Relaxed structures from a DFT study of these cases:
- an O vacancy with added N near the interface of amorphous Al2O3 on amorphous In3GaZn2O8
- an O vacancy near the interface of amorphous Al2O3 on amorphous In3GaZn2O8

They can include metastable forms and reference structures, such as a clean host or a free molecule. Learned potentials proposed many of the starting structures, and made any amorphous part.

A periodic cell (Al52Ga10In30NO157Zn20, charge +4, net moment 1 μB), relaxed in r2SCAN:
270
Lattice="11 0 0 0 11 0 0 0 26.1985" pbc="T T T"
O 0.554 7.672 0.244
O 9.786 4.816 0.266
In 8.29 3.402 0.391
O 7.488 9.128 0.355
O 10.574 9.634 0.444
In 2.591 3.753 0.518
Zn 3.636 0.225 0.756
O 5.818 7.115 0.764
Zn 7.256 10.939 1.008
O 6.031 3.16 1.143
Ga 5.89 5.162 1.121
In 3.751 7.395 1.129
O 3.966 5.2 1.421
In 0.018 5.897 1.491
Zn 0.055 2.444 1.573
O 3.035 9.442 1.628
Zn 1.132 9.693 1.7
O 3.192 2.017 1.801
O 9.202 2.282 1.857
O 5.466 10.968 2.036
O 1.061 4.029 2.179
In 7.625 8.075 2.171
O 9.476 7.163 2.277
O 0.728 0.692 2.356
O 8.454 10.333 2.627
In 5.311 1.93 2.654
O 6.824 5.801 2.705
O 4.044 7.287 3.214
Ga 10.132 10.927 3.197
Ga 2.221 1.487 3.324
Zn 3.911 4.811 3.306
In 4.196 9.558 3.445
O 0.705 6.506 3.481
O 0.125 9.349 3.474
Zn 8.874 2.525 3.744
O 6.212 8.838 3.72
O 7.087 1.777 3.894
O 4.79 3.342 3.989
Ga 10.19 7.662 3.953
Zn 8.172 5.396 4.124
O 3.438 0.379 4.197
In 0.772 4.445 4.279
Zn 2.414 7.099 4.358
In 7.255 10.648 4.379
O 9.626 4.205 4.486
In 5.889 6.844 4.487
O 9.932 1.102 4.562
O 1.653 2.526 4.726
O 8.36 7.304 4.672
O 2.779 5.236 4.772
O 2.864 8.799 5.16
Zn 1.022 9.456 5.298
In 6.203 2.878 5.527
O 6.671 5.026 5.479
O 10.783 7.963 5.733
O 8.634 9.984 5.799
O 6.063 0.321 5.936
Zn 4.121 0.605 6.044
O 4.966 6.952 6.309
Zn 1.236 1.546 6.373
O 0.728 4.839 6.439
O 4.378 2.514 6.526
In 2.847 4.098 6.515
In 9.445 0.698 6.602
O 7.987 2.729 6.65
In 9.622 4.146 6.708
In 8.761 8.115 6.728
O 0.69 10.678 6.781
O 10.608 2.308 7.133
Zn 0.405 6.637 7.053
Zn 5.83 5.462 7.244
In 3.776 8.36 7.157
O 9.415 6.186 7.431
O 4.146 10.388 7.63
O 2.102 2.562 7.801
O 1.744 7.857 7.813
O 7.062 8.576 7.884
In 6.435 10.659 7.922
O 4.093 4.738 8.107
Ga 0.812 9.507 8.232
O 8.364 0.506 8.393
In 4.026 2.472 8.675
O 10.101 8.978 8.698
In 7.695 2.711 8.781
O 6.763 4.795 8.832
O 5.924 1.609 8.862
O 9.48 3.877 9.026
In 0.389 2.877 9.107
Zn 8.549 5.616 9.141
O 4.309 8.067 9.238
Zn 2.244 7.549 9.821
In 6.511 8.109 9.843
O 1.8 9.639 9.791
O 10.91 1.029 9.927
In 3.969 10.121 9.89
O 3.307 1.088 10.098
In 4.765 5.203 10.067
O 6.137 10.167 10.107
In 9.15 0.049 10.255
O 8.467 7.133 10.339
Ga 10.117 8 10.303
O 1.807 3.692 10.362
O 0.501 6.862 10.553
Zn 1.509 0.359 10.687
O 4.644 3.237 10.671
O 7.962 1.77 10.826
Zn 5.918 1.608 10.883
O 3.16 6.314 11.046
O 5.965 6.513 11.126
Ga 3.002 2.708 11.526
O 9.801 9.472 11.481
In 1.377 5.262 11.77
O 3.72 9.565 12.008
Zn 7.814 6.452 12.13
O 2.007 1.297 12.282
In 8.931 2.854 12.28
O 10.672 3.935 12.332
In 4.439 7.49 12.296
O 7.781 4.6 12.601
O 5.333 1.222 12.664
O 6.207 8.553 12.721
O 2.884 4.056 12.802
Zn 5.506 10.333 12.839
O 9.981 1.246 13.268
Ga 9.908 8.973 13.287
O 8.688 7.58 13.481
Ga 0.792 1.449 13.594
O 0.629 8.442 13.698
In 2.458 9.529 13.673
O 0.838 5.706 13.873
Al 10.873 4.284 14.043
O 3.373 7.585 14.018
Ga 5.889 2.054 14.178
O 7.749 2.45 14.287
O 5.642 3.885 14.328
Al 7.44 4.312 14.309
Zn 3.802 4.491 14.345
O 1.343 0.03 14.62
In 7.13 8.515 14.6
O 0.848 2.947 14.655
O 6.388 10.499 14.681
O 9.412 9.923 14.824
O 9.375 4.567 14.939
Al 0.765 7.108 14.869
In 9.125 1.045 15.229
O 7.238 5.783 15.366
O 10.23 7.274 15.811
O 3.061 9.441 15.757
O 5.273 1.612 15.914
O 4.052 5.811 15.9
Al 8.96 6.026 15.918
Al 3.627 7.684 15.857
O 5.607 7.747 15.985
O 2.991 3.567 16.226
O 1.906 6.89 16.171
Al 6.149 0.099 16.301
Al 9.799 8.965 16.303
Al 1.821 10.595 16.312
Al 1.176 2.705 16.389
Al 5.751 5.926 16.431
O 10.343 2.135 16.641
O 8.106 8.476 16.637
Al 2.418 5.244 16.696
O 7.83 0.448 16.81
O 1.96 1.239 16.94
Al 4.551 2.933 16.909
O 0.283 9.774 16.968
O 0.642 4.329 17.067
O 5.729 4.249 17.249
Al 9.729 3.608 17.428
O 5.511 9.905 17.428
O 8.881 5.206 17.491
Al 6.558 8.337 17.508
O 8.019 2.943 17.858
O 3.846 7.795 17.898
O 6.634 6.47 18.009
Al 7.265 4.538 18.129
O 2.6 10.352 18.237
Al 4.08 9.46 18.346
Al 7.947 1.283 18.365
O 4.198 2.093 18.405
O 2.536 5.351 18.469
Al 2.523 1.25 18.726
Al 0.852 9.699 18.699
O 1.464 2.703 18.997
Al 1.031 4.453 18.96
Al 2.717 7.005 18.997
O 6.491 0.694 19.186
O 10.167 3.573 19.232
O 1.351 8.067 19.158
O 6.861 8.636 19.265
O 9.358 0.976 19.408
O 0.013 5.815 19.443
O 10.2 9.169 19.354
O 0.812 0.312 19.602
Al 10.907 1.965 19.632
Al 7.255 6.921 19.711
Al 5.069 1.653 19.903
O 7.536 4.822 19.902
Al 10.718 7.507 19.927
Al 9.434 5.136 20.035
O 8.954 6.911 20.133
O 4.566 9.447 20.161
Al 6.43 10.102 20.281
Al 9.545 10.454 20.317
O 3.369 1.011 20.41
O 3.405 6.871 20.626
O 5.843 2.971 20.93
O 5.954 6.496 20.884
O 8.019 10.284 21.089
O 1.695 4.595 21.25
Al 6.16 4.753 21.302
Al 4.87 7.884 21.286
O 5.59 0.463 21.387
O 0.447 2.02 21.372
Al 3.842 10.622 21.447
Al 1.03 0.303 21.464
O 2.156 9.91 21.536
O 0.396 7.35 21.591
O 9.79 4.79 21.787
Al 2.989 5.649 21.815
O 10.507 10.47 21.787
O 6.203 8.871 22.034
Al 6.446 1.802 22.202
Al 1.382 3.168 22.268
O 4.429 4.761 22.35
Al 1.784 8.3 22.35
O 8.162 2.095 22.546
Al 0.273 5.713 22.497
O 3.676 8.225 22.641
Al 7.647 9.611 22.657
Al 8.768 3.769 22.808
O 7.253 4.771 22.793
O 2.823 2.47 23.13
O 2.011 6.382 23.16
O 4.021 10.891 23.262
O 1.138 0.546 23.392
Al 4.221 3.47 23.539
O 0.567 4.103 23.484
O 9.098 9.013 23.519
Al 10.639 10.039 23.477
O 7.106 0.01 23.689
O 5.685 2.475 23.665
O 0.873 8.768 23.854
Al 2.796 0.855 24.005
Al 8.431 1.356 24.236
O 10.615 6.367 24.167
Al 4.237 7.884 24.234
Al 6.87 5.683 24.256
O 5.516 6.734 24.309
Al 5.439 10.775 24.342
O 9.24 3.274 24.461
O 9.942 0.422 24.562
Al 9.491 7.658 24.572
Al 1.369 6.883 24.851
O 7.91 7.006 24.87
O 5.292 9.141 24.954
Al 0.527 1.082 25.061
Al 10.851 4.232 25.105
O 4.124 3.531 25.301
O 2.995 7.494 25.41
O 2.142 0.556 25.628
O 4.894 0.884 25.592
Al 5.69 2.526 25.591
O 6.749 4.601 25.635
Al 6.533 7.991 25.579
O 7.441 1.625 25.734
O 0.545 2.66 25.841
O 1.32 5.274 25.852
N 10.454 8.459 26.124

A periodic cell (Al52Ga10In30NO157Zn20, charge +4, net moment 1 μB), relaxed in r2SCAN:
270
Lattice="11 0 0 0 11 0 0 0 26.1985" pbc="T T T"
O 8.097 9.115 0.22
In 8.297 3.448 0.39
O 9.91 4.723 0.379
O 10.275 9.74 0.514
In 2.68 3.705 0.585
Zn 3.446 0.216 0.722
O 1.271 7.411 0.653
O 6.035 7.364 0.819
O 6.08 3.19 1.109
Ga 5.968 5.273 1.125
In 3.677 7.436 1.091
Zn 7.717 0.356 1.255
O 4.068 5.258 1.378
In 0.095 5.926 1.537
Zn 0.015 2.43 1.569
Zn 1.034 9.134 1.551
O 3.068 9.507 1.626
O 3.254 1.968 1.799
O 9.105 2.074 1.762
O 1.102 3.989 2.192
O 9.54 7.228 2.239
O 0.755 0.741 2.345
In 7.637 8.037 2.295
O 5.916 10.982 2.262
In 5.375 1.928 2.629
O 6.829 5.805 2.745
O 8.575 10.241 2.695
O 4.016 7.279 3.179
Ga 10.281 10.861 3.189
Ga 2.23 1.446 3.319
Zn 3.95 4.813 3.272
O 0.247 9.271 3.429
In 4.201 9.523 3.451
O 0.675 6.445 3.593
Zn 8.972 2.475 3.715
O 6.194 8.777 3.795
O 7.171 1.865 3.905
O 4.812 3.332 3.954
Ga 10.211 7.643 3.968
O 3.49 0.362 4.17
Zn 8.168 5.365 4.189
In 0.802 4.391 4.292
In 7.195 10.691 4.295
Zn 2.409 7.069 4.362
O 10.026 1.056 4.543
O 9.644 4.168 4.459
In 5.813 6.795 4.506
O 8.394 7.291 4.629
O 1.707 2.496 4.74
O 2.82 5.21 4.756
O 2.89 8.766 5.168
Zn 1.067 9.444 5.303
In 6.214 2.862 5.527
O 6.66 5.026 5.495
O 10.761 8.02 5.755
O 8.547 10.011 5.782
O 6.074 0.4 5.912
Zn 4.129 0.621 6.029
O 4.927 6.907 6.34
Zn 1.246 1.528 6.379
O 0.741 4.843 6.44
O 4.38 2.531 6.522
In 2.859 4.103 6.523
In 9.422 0.704 6.561
O 8 2.744 6.658
In 9.642 4.137 6.71
In 8.739 8.14 6.697
O 0.707 10.664 6.776
Zn 0.389 6.648 7.032
O 10.612 2.29 7.123
In 3.772 8.354 7.17
Zn 5.829 5.444 7.273
O 9.4 6.194 7.397
O 4.167 10.387 7.608
O 2.105 2.561 7.803
O 1.733 7.852 7.815
O 7.046 8.571 7.868
In 6.442 10.667 7.886
O 4.092 4.724 8.133
Ga 0.803 9.504 8.233
O 8.367 0.51 8.373
In 4.03 2.471 8.677
O 10.09 9.001 8.72
In 7.705 2.709 8.783
O 6.771 4.787 8.849
O 5.928 1.61 8.858
O 9.496 3.884 9.013
In 0.393 2.864 9.104
Zn 8.556 5.621 9.121
O 4.305 8.07 9.248
Zn 2.234 7.545 9.825
In 6.511 8.112 9.836
O 1.804 9.635 9.785
O 10.909 1.026 9.937
In 3.975 10.126 9.88
O 3.302 1.085 10.094
In 4.761 5.193 10.09
O 6.143 10.17 10.088
In 9.151 0.03 10.226
O 8.462 7.128 10.334
Ga 10.111 7.998 10.31
O 1.798 3.683 10.371
O 0.493 6.858 10.559
Zn 1.509 0.349 10.69
O 4.643 3.226 10.684
O 7.967 1.76 10.818
Zn 5.925 1.6 10.882
O 3.151 6.308 11.05
O 5.963 6.517 11.128
Ga 2.997 2.698 11.529
O 9.784 9.468 11.486
In 1.363 5.252 11.777
O 3.708 9.57 12.001
Zn 7.808 6.436 12.125
O 2.003 1.287 12.287
In 8.922 2.838 12.284
O 10.657 3.929 12.349
In 4.429 7.498 12.286
O 7.778 4.59 12.617
O 5.326 1.226 12.666
O 6.193 8.566 12.716
O 2.872 4.046 12.805
Zn 5.483 10.339 12.839
O 9.972 1.241 13.281
Ga 9.886 8.967 13.286
O 8.666 7.57 13.484
Ga 0.784 1.447 13.596
O 0.608 8.437 13.691
In 2.44 9.525 13.661
O 0.821 5.697 13.878
O 3.361 7.587 14.006
Al 10.858 4.275 14.062
Ga 5.872 2.04 14.196
O 7.733 2.437 14.299
O 5.629 3.872 14.337
Al 7.423 4.296 14.32
Zn 3.793 4.476 14.342
O 1.321 0.015 14.612
In 7.108 8.52 14.595
O 0.839 2.938 14.664
O 6.355 10.501 14.688
O 9.38 9.914 14.824
Al 0.744 7.106 14.862
O 9.363 4.549 14.979
In 9.116 1.04 15.236
O 7.214 5.768 15.374
O 3.056 9.441 15.749
O 10.213 7.27 15.805
Al 3.609 7.682 15.842
O 5.248 1.611 15.94
O 4.032 5.806 15.882
Al 8.932 6.037 15.924
O 5.588 7.736 15.982
O 2.967 3.566 16.246
O 1.891 6.901 16.158
Al 6.125 0.096 16.31
Al 9.777 8.955 16.297
Al 1.806 10.586 16.301
Al 1.162 2.707 16.403
Al 5.724 5.913 16.431
O 8.087 8.454 16.634
O 10.327 2.138 16.65
Al 2.405 5.256 16.677
O 7.808 0.444 16.811
O 1.948 1.23 16.924
Al 4.516 2.925 16.943
O 0.604 4.358 17.024
O 0.265 9.759 16.956
O 5.688 4.249 17.276
Al 9.688 3.63 17.383
O 5.493 9.893 17.43
O 8.856 5.234 17.505
Al 6.535 8.322 17.502
O 7.988 2.964 17.822
O 3.816 7.778 17.892
O 6.606 6.462 18.018
Al 7.239 4.554 18.14
O 2.574 10.34 18.216
Al 7.904 1.312 18.346
Al 4.047 9.447 18.319
O 4.145 2.087 18.446
O 2.498 5.357 18.451
Al 2.474 1.237 18.722
Al 0.831 9.69 18.682
O 1.43 2.727 18.929
Al 0.974 4.474 18.883
Al 2.695 6.997 19.012
O 6.442 0.728 19.167
O 10.143 3.604 19.2
O 1.343 8.081 19.204
O 6.826 8.629 19.258
O 10.182 9.173 19.348
O 9.339 1.005 19.356
O 0.811 0.332 19.545
O 0.016 5.835 19.466
Al 10.882 1.992 19.587
Al 7.24 6.921 19.72
Al 5.015 1.659 19.947
O 7.529 4.816 19.916
Al 9.43 5.156 20.041
Al 10.709 7.522 19.97
O 8.94 6.924 20.134
O 4.511 9.449 20.131
Al 6.375 10.116 20.228
Al 9.494 10.482 20.255
O 3.274 0.987 20.46
O 3.417 6.85 20.622
O 5.954 6.491 20.903
O 5.814 2.955 20.989
O 7.962 10.347 21.021
Al 4.849 7.886 21.236
O 0.473 2.063 21.308
Al 6.162 4.744 21.334
Al 1.048 0.339 21.395
O 5.525 0.457 21.363
O 1.709 4.653 21.35
Al 3.817 10.583 21.479
O 2.11 9.899 21.639
O 0.356 7.359 21.658
O 10.477 10.579 21.689
O 9.807 4.844 21.799
Al 3.021 5.692 21.878
O 6.163 8.902 21.969
Al 6.464 1.732 22.233
Al 1.387 3.175 22.269
O 4.449 4.784 22.419
O 8.185 2.143 22.504
Al 1.702 8.303 22.492
Al 0.325 5.701 22.554
O 3.711 8.246 22.641
Al 7.577 9.678 22.589
Al 8.8 3.796 22.79
O 7.273 4.763 22.804
O 2.833 2.482 23.135
O 2.025 6.451 23.214
O 4.024 10.89 23.321
O 1.067 0.6 23.35
O 9.03 9.104 23.375
Al 10.505 10.19 23.372
O 0.515 4.056 23.483
O 7.06 0.146 23.568
Al 4.253 3.453 23.566
O 5.69 2.412 23.712
Al 2.729 0.853 23.94
O 0.549 8.832 23.903
Al 8.42 1.463 24.211
Al 7.062 5.736 24.249
Al 4.468 7.966 24.174
O 10.777 6.359 24.337
O 5.72 6.798 24.339
Al 9.762 7.819 24.41
Al 5.468 10.859 24.39
O 9.875 0.473 24.531
O 9.193 3.317 24.475
O 8.155 7.056 24.725
O 5.593 9.195 24.906
Al 0.478 1.058 25.054
Al 10.907 4.199 25.141
Al 1.576 6.714 25.059
O 4.177 3.494 25.33
O 3.209 7.517 25.284
Al 6.797 7.989 25.508
O 2.1 0.525 25.555
Al 5.67 2.443 25.648
O 4.907 0.822 25.742
O 7.45 1.639 25.727
O 6.907 4.817 25.74
O 1.47 5.063 25.777
O 0.483 2.594 25.853
N 9.518 8.912 26.102

A periodic cell (Al52Ga10In30NO157Zn20, charge +3, net moment 2 μB), relaxed in r2SCAN:
270
Lattice="11 0 0 0 11 0 0 0 26.1985" pbc="T T T"
O 9.88 4.81 0.259
In 8.315 3.464 0.395
O 10.702 9.744 0.389
In 2.611 3.666 0.511
O 7.375 9.077 0.511
Zn 3.486 0.223 0.703
O 5.652 7.046 0.679
O 1.321 7.387 0.739
O 6.053 3.189 1.147
Ga 5.841 5.184 1.095
In 3.546 7.324 1.066
Zn 7.306 10.909 1.086
O 3.928 5.121 1.439
In 0.088 5.906 1.519
Zn 0.058 2.461 1.583
O 3.107 9.51 1.598
Zn 1.167 9.132 1.691
O 3.235 1.958 1.814
O 9.2 2.343 1.859
O 1.112 4.034 2.191
O 9.583 7.236 2.228
O 0.741 0.761 2.349
In 7.668 8.016 2.297
O 5.729 10.937 2.393
In 5.369 1.936 2.634
O 8.557 10.322 2.641
O 6.831 5.839 2.67
O 3.958 7.298 3.165
Ga 10.244 10.911 3.166
Ga 2.216 1.435 3.335
Zn 3.776 4.633 3.27
In 4.219 9.522 3.424
O 0.225 9.313 3.457
O 0.676 6.446 3.618
Zn 8.944 2.507 3.759
O 6.207 8.724 3.801
O 7.149 1.857 3.911
O 4.74 3.252 4.012
Ga 10.237 7.653 3.969
O 3.349 0.281 4.242
Zn 8.129 5.379 4.158
In 0.763 4.407 4.313
In 7.184 10.681 4.277
In 5.688 6.729 4.412
Zn 2.401 7.065 4.374
O 9.62 4.209 4.516
O 10.024 1.077 4.559
O 8.442 7.285 4.602
O 1.688 2.523 4.742
O 2.81 5.21 4.792
O 2.881 8.74 5.205
Zn 1.08 9.473 5.311
O 6.607 5.009 5.431
In 6.192 2.832 5.544
O 10.759 8.05 5.777
O 8.525 10.016 5.773
O 6.051 0.389 5.902
Zn 4.1 0.597 6.03
O 4.965 6.929 6.325
Zn 1.228 1.549 6.38
In 2.846 4.091 6.539
O 0.733 4.853 6.475
In 9.435 0.692 6.556
O 4.359 2.503 6.551
In 8.691 8.118 6.629
O 7.979 2.771 6.671
In 9.629 4.155 6.727
O 0.699 10.681 6.798
Zn 0.383 6.669 7.03
O 10.595 2.302 7.144
Zn 5.841 5.452 7.237
In 3.777 8.341 7.17
O 9.385 6.219 7.406
O 4.173 10.376 7.626
O 2.094 2.557 7.824
O 1.723 7.861 7.849
O 7.068 8.584 7.878
In 6.445 10.671 7.874
O 4.1 4.729 8.123
Ga 0.814 9.521 8.255
O 8.369 0.523 8.359
In 4.034 2.473 8.687
In 7.717 2.713 8.79
O 6.773 4.811 8.83
O 10.103 9.097 8.817
O 5.939 1.615 8.861
O 9.495 3.908 9.034
In 0.395 2.89 9.116
Zn 8.552 5.647 9.128
O 4.32 8.06 9.249
Zn 2.246 7.554 9.837
In 6.527 8.12 9.84
O 1.826 9.656 9.805
In 3.988 10.126 9.879
O 10.92 1.072 9.99
O 3.327 1.091 10.11
In 4.78 5.209 10.068
O 6.152 10.176 10.091
In 9.191 0.004 10.184
O 1.818 3.701 10.378
O 8.482 7.148 10.35
Ga 10.13 8.021 10.355
O 0.508 6.876 10.591
Zn 1.53 0.377 10.702
O 4.664 3.243 10.684
O 7.995 1.749 10.815
Zn 5.948 1.591 10.874
O 3.169 6.315 11.054
O 5.983 6.517 11.127
Ga 3.024 2.721 11.537
O 9.799 9.489 11.527
In 1.386 5.264 11.792
O 3.735 9.57 12.008
Zn 7.83 6.45 12.135
O 2.036 1.312 12.302
In 8.958 2.835 12.272
In 4.454 7.495 12.29
O 10.693 3.93 12.362
O 7.815 4.597 12.607
O 5.354 1.232 12.659
O 6.219 8.562 12.713
O 2.894 4.062 12.821
Zn 5.51 10.342 12.836
O 10.008 1.268 13.31
Ga 9.909 8.988 13.315
O 8.694 7.58 13.5
Ga 0.823 1.467 13.616
O 0.63 8.44 13.709
In 2.463 9.521 13.663
O 0.845 5.704 13.897
O 3.382 7.578 14.011
Al 10.887 4.277 14.076
Ga 5.899 2.067 14.176
O 7.759 2.453 14.296
O 5.655 3.898 14.322
Al 7.46 4.311 14.313
Zn 3.809 4.506 14.36
O 1.349 0.016 14.608
In 7.13 8.524 14.597
O 0.858 2.946 14.702
O 6.379 10.5 14.678
O 9.409 9.94 14.843
Al 0.762 7.113 14.882
O 9.386 4.567 14.969
In 9.156 1.077 15.257
O 7.244 5.78 15.373
O 3.075 9.44 15.747
O 10.232 7.287 15.822
O 5.275 1.625 15.912
O 4.047 5.813 15.904
Al 8.96 6.041 15.928
Al 3.63 7.681 15.851
O 5.61 7.744 15.974
O 1.909 6.907 16.179
Al 6.152 0.112 16.293
O 2.991 3.578 16.252
Al 9.796 8.975 16.313
Al 1.832 10.592 16.297
Al 5.749 5.921 16.427
Al 1.195 2.72 16.45
O 8.103 8.479 16.637
O 10.366 2.148 16.702
Al 2.383 5.248 16.708
O 7.83 0.47 16.802
O 1.995 1.231 16.912
Al 4.55 2.941 16.918
O 0.29 9.78 16.957
O 0.638 4.369 17.07
O 5.736 4.25 17.252
Al 9.778 3.667 17.441
O 5.515 9.913 17.412
O 8.893 5.246 17.513
Al 6.551 8.338 17.496
O 8.045 2.975 17.847
O 3.848 7.805 17.881
O 6.627 6.473 18.002
Al 7.276 4.554 18.13
O 2.598 10.352 18.221
Al 7.936 1.318 18.35
Al 4.08 9.472 18.319
O 4.196 2.1 18.413
O 2.549 5.369 18.47
Al 2.525 1.243 18.713
Al 0.85 9.713 18.686
O 1.451 2.7 18.906
Al 2.715 7.026 18.981
Al 1.098 4.472 19.094
O 6.482 0.717 19.169
O 1.353 8.092 19.173
O 6.843 8.639 19.25
O 10.176 3.607 19.26
O 10.19 9.188 19.325
O 9.349 0.989 19.375
O 0.035 5.846 19.471
O 0.814 0.328 19.567
Al 10.895 1.974 19.571
Al 7.247 6.926 19.703
Al 5.061 1.664 19.916
O 7.542 4.835 19.904
Al 10.713 7.537 19.933
Al 9.442 5.174 20.033
O 8.95 6.941 20.102
O 4.54 9.462 20.124
Al 6.405 10.107 20.258
Al 9.511 10.468 20.28
O 3.353 1.018 20.412
O 3.416 6.861 20.595
O 5.952 6.498 20.872
O 5.847 2.966 20.956
O 1.786 4.524 21.084
O 7.992 10.31 21.064
Al 4.851 7.888 21.228
O 0.434 2.058 21.303
Al 6.159 4.758 21.316
Al 1.004 0.339 21.434
O 5.57 0.46 21.363
Al 3.836 10.619 21.454
O 0.337 7.427 21.621
O 2.136 9.955 21.557
O 10.474 10.514 21.738
O 9.77 4.898 21.807
Al 2.979 5.638 21.774
O 6.175 8.894 21.963
Al 6.461 1.761 22.217
Al 1.367 3.206 22.203
O 4.429 4.773 22.354
Al 1.755 8.346 22.406
O 8.176 2.126 22.522
Al 0.206 5.84 22.587
O 3.672 8.284 22.577
Al 7.592 9.635 22.631
Al 8.785 3.794 22.785
O 7.263 4.773 22.794
O 2.813 2.534 23.08
O 1.979 6.391 23.098
O 1.083 0.644 23.332
O 4.035 10.956 23.291
O 0.53 4.152 23.4
O 9.039 8.995 23.445
Al 10.549 10.052 23.414
Al 4.242 3.47 23.537
O 7.084 0.075 23.636
O 5.672 2.417 23.68
Al 2.736 0.913 23.891
O 0.818 8.894 23.852
Al 4.352 7.926 24.121
Al 8.446 1.413 24.221
O 5.613 6.769 24.181
Al 6.937 5.706 24.259
O 10.696 6.474 24.285
O 9.263 3.292 24.434
Al 5.448 10.836 24.395
O 9.906 0.406 24.53
Al 9.51 7.735 24.607
O 5.395 9.16 24.875
Al 0.506 1.026 25.045
Al 1.498 6.771 24.982
O 7.959 7.016 24.953
Al 10.902 4.166 25.086
O 3.117 7.471 25.222
O 4.149 3.464 25.302
O 2.171 0.607 25.526
Al 5.727 2.506 25.62
O 6.762 4.611 25.621
Al 6.52 7.969 25.633
O 7.486 1.675 25.723
O 1.414 5.097 25.708
O 5.027 0.82 25.791
O 0.507 2.593 25.828
N 10.039 8.825 26.081
